Relaxed crystal structures

Pd2AuTe6 (P-31m), relaxed in r2SCAN+rVV10:
{"group": "P-31m", "cell": {"a": 7.093, "c": 5.139}, "sites": [["Pd", "2c", "1/3", "2/3", 0], ["Au", "1a", 0, 0, 0], ["Te", "6k", 0.3441, 0, 0.2738]]}

PdAu2Te6 (P-31m), relaxed in optB86b-vdW:
{"group": "P-31m", "cell": {"a": 7.207, "c": 5.135}, "sites": [["Pd", "1a", 0, 0, 0], ["Au", "2c", "1/3", "2/3", 0], ["Te", "6k", 0.3213, 0, 0.2826]]}

Ta4Pd3Te16 (C2/m), relaxed in r2SCAN+rVV10:
{"group": "C2/m", "cell": {"a": 21.53, "b": 3.769, "c": 17.814, "beta": 119.92}, "sites": [["Pd", "2a", 0, 0, 0], ["Pd", "4i", 0.1698, 0, 0.6938], ["Ta", "4i", 0.2918, 0, 0.4173], ["Ta", "4i", 0.4172, 0, 0.1496], ["Te", "4i", 0.0193, 0, 0.2657], ["Te", "4i", 0.0998, 0, 0.5167], ["Te", "4i", 0.1228, 0, 0.9858], ["Te", "4i", 0.1881, 0, 0.8678], ["Te", "4i", 0.2249, 0, 0.2457], ["Te", "4i", 0.3097, 0, 0.5912], ["Te", "4i", 0.4255, 0, 0.3174], ["Te", "4i", 0.4584, 0, 0.8774]]}
